Relaxed surfaces of AgYGeTe3 (R3m)

Miller indices refer to the conventional cell with roughly a = 4.3 Å, c = 34.6 Å. A slab's termination, or an adsorbate's site, needn't be the most stable one. Unless it was free, the lattice is the bulk crystal's, which may come from another functional.

A (01-18) slab (5 Ag, 5 Ge, 15 Te and 5 Y atoms), relaxed in r2SCAN with the first 12 atoms held:
30
Lattice="4.3598 0 0 0 15.1015 0 0 0 28.82" pbc="T T F"
Te 0 6.097 12.728
Ge 2.18 7.953 12.7
Te 0 10.487 13.278
Y 2.18 12.624 13.501
Ag 2.18 1.551 13.728
Te 0 14.829 13.785
Te 2.18 3.579 15.542
Ge 0 5.435 15.514
Te 2.18 7.97 16.092
Y 0 10.106 16.315
Ag 0 14.135 16.542
Te 2.18 12.312 16.599
Te 0 0.694 7.676
Te 0 4.948 7.723
Y 2.18 2.713 8.143
Ag 2.18 6.008 9.182
Te 2.18 8.657 10.021
Ge 0 10.451 10.436
Ag 0 4.449 10.494
Te 2.18 13.063 10.48
Y 0 0.121 10.644
Te 2.18 2.444 11.078
Te 0 1.16 18.183
Ge 2.18 3.005 18.271
Te 0 5.451 18.854
Y 2.18 7.508 18.992
Te 0 9.678 19.413
Ag 2.18 11.563 19.403
Ge 0 0.383 20.887
Te 2.18 13.772 20.983

A (01-18) slab (5 Ag, 5 Ge, 15 Te and 5 Y atoms), relaxed in r2SCAN with the first 6 atoms held:
30
Lattice="4.3598 0 0 0 15.1015 0 0 0 27.642" pbc="T T F"
Ge 0 0.403 13.278
Te 2.18 13.649 13.306
Te 2.18 2.938 13.857
Y 0 5.074 14.079
Ag 0 9.103 14.306
Te 2.18 7.28 14.364
Te 2.18 3.551 7.892
Te 2.18 12.395 8.143
Ge 0 5.318 8.206
Te 2.18 8.19 8.284
Y 0 10.265 8.725
Ag 0 13.615 9.474
Te 0 1.034 10.506
Ge 2.18 2.82 10.535
Te 0 5.647 11.012
Ag 2.18 12.271 10.957
Y 2.18 7.853 11.299
Te 0 10.109 11.669
Te 0 10.927 16.382
Ge 2.18 12.749 16.53
Te 0 0.442 16.575
Y 2.18 2.569 16.901
Ag 2.18 6.723 17.133
Te 0 4.814 17.169
Ge 0 10.144 19.066
Te 2.18 8.427 19.18
Ag 0 3.232 19.352
Te 2.18 12.88 19.427
Y 0 14.939 19.448
Te 2.18 1.922 20.317

A (0 1 -1 11) slab (5 Ag, 5 Ge, 15 Te and 5 Y atoms), relaxed in r2SCAN with the first 12 atoms held:
30
Lattice="4.3598 0 0 2.1799 17.8421 0 0 0 28.6197" pbc="T T F"
Te 4.36 7.278 12.414
Y 2.18 9.353 12.97
Te 2.18 0.1 13.56
Te 4.36 11.486 13.599
Ge 4.36 1.937 13.824
Ag 2.18 13.296 13.83
Te 2.18 4.349 14.795
Y 4.36 6.423 15.352
Te 2.18 15.012 15.941
Te 2.18 8.557 15.981
Ag 4.36 10.366 16.212
Ge 4.36 16.85 16.206
Te 4.358 13.444 7.704
Y 2.178 15.333 8.516
Te 4.357 17.626 8.459
Ag 4.357 0.529 10.066
Te 2.18 10.313 10.111
Y 4.36 12.32 10.516
Ag 4.358 16.575 11.088
Te 4.361 3.027 11.276
Te 2.181 14.624 11.382
Ge 2.182 4.736 11.98
Te 4.361 1.294 17.31
Y 2.18 3.322 17.616
Te 4.358 12.216 18.196
Te 4.36 5.393 18.371
Ag 2.179 7.295 18.538
Ge 2.177 13.982 18.49
Te 2.177 9.257 20.47
Ge 4.356 10.939 20.753

A (01-15) slab (5 Ag, 5 Ge, 15 Te and 5 Y atoms), relaxed in r2SCAN with the first 11 atoms held:
30
Lattice="4.3598 0 0 2.1799 12.895 0 0 0 29.8103" pbc="T T F"
Ge 2.18 11.893 11.841
Te 2.18 1.598 11.852
Te 4.36 10.088 12.274
Ag 2.18 5.87 14.241
Te 4.36 4.104 14.695
Y 2.18 1.889 14.899
Ge 4.36 10.05 15.136
Te 2.18 12.65 15.148
Te 2.18 8.245 15.569
Ag 4.36 4.028 17.537
Te 2.18 2.261 17.991
Te 4.36 7.814 7.653
Y 2.18 5.769 8.543
Te 4.36 3.628 8.552
Ag 2.18 9.219 8.875
Te 2.18 12 9.038
Ge 2.18 0.92 9.091
Ag 4.36 8 10.475
Te 2.18 6.158 11.443
Y 4.36 3.868 11.619
Y 4.36 0.057 18.286
Te 4.36 10.789 18.251
Ge 2.18 8.11 18.876
Te 4.36 6.283 19.069
Ag 2.18 1.894 20.825
Y 4.36 10.842 21.206
Te 4.36 0.138 21.387
Te 2.18 8.801 21.674
Ge 4.36 5.897 21.839
Te 2.18 4.226 22.207
